Relaxed surfaces of Rh3O6K (P-6m2)

Miller indices refer to the conventional cell with roughly a = 9.2 Å, c = 12.5 Å. A slab's termination, or an adsorbate's site, needn't be the most stable one. Unless it was free, the lattice is the bulk crystal's, which may come from another functional.

A (0001) slab (6 K, 36 O and 18 Rh atoms, net moment 2.2 μB), relaxed in r2SCAN with the first 22 atoms held:
60
Lattice="9.1702 0 0 -4.5851 7.9416 0 0 0 28.2302" pbc="T T F"
O 1.522 0.879 11.94
O 7.649 0.879 11.94
O 4.585 6.185 11.94
O 4.585 0.884 11.954
O 0 3.515 12.015
O 3.058 3.529 11.954
O 6.112 3.529 11.954
O -1.541 6.184 12.015
O 1.541 6.184 12.015
K 0 0 14.115
K -1.852 4.225 14.115
K 1.852 4.225 14.115
K 0 7.433 14.115
O 0 3.515 16.215
O -1.541 6.184 16.215
O 1.541 6.184 16.215
O 1.522 0.879 16.291
O 4.585 0.884 16.276
O 7.649 0.879 16.291
O 3.058 3.529 16.276
O 6.112 3.529 16.276
O 4.585 6.185 16.291
K 4.585 2.647 8.001
O 0 1.786 10.043
O 3.072 1.774 10.01
O 6.098 1.774 10.01
O 4.585 4.394 10.01
O -3.039 7.049 10.043
O 3.039 7.049 10.043
O -1.52 4.417 10.087
O 1.52 4.417 10.087
O 0 7.05 10.087
Rh 0 0 10.928
Rh 3.053 0 10.983
Rh 6.117 0 10.983
Rh -1.526 2.644 10.983
Rh 1.526 2.644 10.983
Rh 4.585 2.647 11.039
Rh -3.058 5.298 10.983
Rh 0 5.294 11.009
Rh 3.058 5.298 10.983
Rh -1.523 2.647 17.25
Rh 1.523 2.647 17.25
Rh 4.585 2.647 17.248
Rh -3.055 5.299 17.25
Rh 0 5.294 17.169
Rh 3.055 5.299 17.25
Rh -1.531 7.937 17.25
Rh 1.531 7.937 17.25
Rh 0 0 17.301
O 0 1.781 18.193
O 3.052 1.762 18.165
O 6.118 1.762 18.165
O -1.503 4.426 18.2
O 1.503 4.426 18.2
O 4.585 4.417 18.165
O 0 7.03 18.2
O -3.043 7.051 18.193
O 3.043 7.051 18.193
K 0 5.294 20.212

A (0001) slab (6 K, 36 O and 18 Rh atoms, net moment 5.4 μB), relaxed in r2SCAN with the first 22 atoms held:
60
Lattice="9.1702 0 0 -4.5851 7.9416 0 0 0 25.9805" pbc="T T F"
Rh 0 0 10.924
Rh 4.585 2.647 11.013
Rh -1.529 2.652 10.98
Rh 1.529 2.652 10.98
Rh -3.053 5.292 10.98
Rh 0 5.294 11.048
Rh 3.053 5.292 10.98
Rh -1.524 7.939 10.98
Rh 1.524 7.939 10.98
O 1.522 0.879 11.94
O 7.649 0.879 11.94
O 4.585 6.185 11.94
O 4.585 0.884 11.954
O 0 3.515 12.015
O 3.058 3.529 11.954
O 6.112 3.529 11.954
O -1.541 6.184 12.015
O 1.541 6.184 12.015
K 0 0 14.115
K -1.852 4.225 14.115
K 1.852 4.225 14.115
K 0 7.433 14.115
K 4.585 2.647 8.096
K 0 5.294 8.115
O 0 1.791 10.034
O 3.063 1.769 9.99
O 6.107 1.769 9.99
O -1.509 4.423 10.002
O 1.509 4.423 10.002
O 4.585 4.404 9.99
O -3.034 7.046 10.034
O 0 7.037 10.002
O 3.034 7.046 10.034
O 0 3.529 16.206
O -1.529 6.177 16.206
O 1.529 6.177 16.206
O 1.517 0.876 16.264
O 4.585 0.895 16.286
O 7.653 0.876 16.264
O 3.068 3.523 16.286
O 6.102 3.523 16.286
O 4.585 6.19 16.264
Rh -1.522 2.641 17.248
Rh 1.522 2.641 17.248
Rh -3.059 5.303 17.248
Rh 0 5.294 17.224
Rh 3.059 5.303 17.248
Rh -1.537 7.939 17.248
Rh 1.537 7.939 17.248
Rh 0 0 17.292
Rh 4.585 2.647 17.264
O -1.522 4.416 18.13
O 1.522 4.416 18.13
O 0 7.052 18.13
O 0 1.775 18.175
O 3.045 1.758 18.156
O 6.125 1.758 18.156
O 4.585 4.425 18.156
O -3.048 7.054 18.175
O 3.048 7.054 18.175

A (0001) slab (12 K, 72 O and 36 Rh atoms, net moment 5.8 μB), relaxed in r2SCAN:
120
Lattice="9.1702 0 0 0 15.8832 0 0 0 28.2302" pbc="T T F"
K 4.585 13.406 8.046
K 0 8.748 8.109
O 0 1.811 9.999
O 4.585 4.456 10.041
O 0 7.079 10.04
O 3.035 7.089 10.018
O 6.136 7.089 10.018
O 1.535 9.733 10.002
O 7.635 9.733 10.002
O 3.095 12.41 10.044
O 6.075 12.41 10.044
O 3.046 1.775 10.065
O 6.124 1.775 10.065
O 1.522 4.442 10.085
O 7.648 4.442 10.085
O 4.585 9.751 10.071
O 0 12.397 10.062
O 1.539 15.029 10.06
O 4.585 15.01 10.061
O 7.631 15.029 10.06
Rh 0 0.054 10.938
Rh 4.585 7.958 10.932
Rh 3.049 0.025 11.004
Rh 6.121 0.025 11.004
Rh 1.515 2.664 10.969
Rh 4.585 2.679 10.956
Rh 7.655 2.664 10.969
Rh 0 5.32 10.999
Rh 3.059 5.335 10.966
Rh 6.111 5.335 10.966
Rh 1.54 7.968 11
Rh 7.63 7.968 11
Rh 0 10.625 10.984
Rh 3.06 10.623 10.986
Rh 6.11 10.623 10.986
Rh 1.535 13.277 10.992
Rh 7.635 13.277 10.992
Rh 4.585 13.275 11.094
O 4.585 0.933 11.943
O 3.062 3.556 11.917
O 6.108 3.556 11.917
O 0 8.869 11.928
O 3.073 8.852 11.939
O 6.097 8.852 11.939
O 1.52 11.497 11.941
O 7.65 11.497 11.941
O 0 14.17 11.928
O 1.521 0.912 11.965
O 7.65 0.912 11.965
O 0 3.561 12.009
O 1.529 6.201 12.012
O 4.585 6.211 11.958
O 7.641 6.201 12.012
O 4.585 11.482 12.027
O 3.039 14.157 12.063
O 6.131 14.157 12.063
K 0 0.019 14.118
K 1.868 4.236 14.101
K 7.302 4.236 14.101
K 0 7.478 14.107
K 4.585 7.961 14.112
K 2.717 12.178 14.129
K 6.454 12.178 14.129
K 4.585 15.42 14.123
O 0 3.54 16.204
O 1.546 6.216 16.168
O 7.624 6.216 16.168
O 4.585 11.503 16.222
O 3.056 14.143 16.218
O 6.114 14.143 16.218
O 1.512 0.911 16.292
O 4.585 0.928 16.302
O 7.658 0.911 16.292
O 3.065 3.555 16.29
O 6.105 3.555 16.29
O 4.585 6.229 16.302
O 0 8.875 16.288
O 3.064 8.853 16.265
O 6.106 8.853 16.265
O 1.523 11.497 16.313
O 7.648 11.497 16.313
O 0 14.153 16.272
Rh 0 5.334 17.136
Rh 3.045 0.027 17.23
Rh 6.125 0.027 17.23
Rh 1.525 2.681 17.244
Rh 4.585 2.683 17.247
Rh 7.645 2.681 17.244
Rh 3.05 5.335 17.239
Rh 6.12 5.335 17.239
Rh 1.536 7.967 17.227
Rh 7.634 7.967 17.227
Rh 4.585 13.261 17.231
Rh 0 0.017 17.298
Rh 4.585 7.996 17.292
Rh 0 10.621 17.275
Rh 3.07 10.606 17.262
Rh 6.1 10.606 17.262
Rh 1.526 13.277 17.265
Rh 7.645 13.277 17.265
O 3.063 12.384 18.145
O 6.107 12.384 18.145
O 0 1.81 18.159
O 3.05 1.792 18.228
O 6.12 1.792 18.228
O 1.49 4.468 18.186
O 4.585 4.455 18.168
O 7.68 4.468 18.186
O 0 7.069 18.17
O 3.046 7.088 18.171
O 6.124 7.088 18.171
O 1.539 9.716 18.165
O 7.631 9.716 18.165
O 4.585 9.753 18.232
O 0 12.398 18.189
O 1.55 15.03 18.212
O 4.585 15.021 18.19
O 7.62 15.03 18.212
K 4.585 0.807 20.121
K 0 5.464 20.184
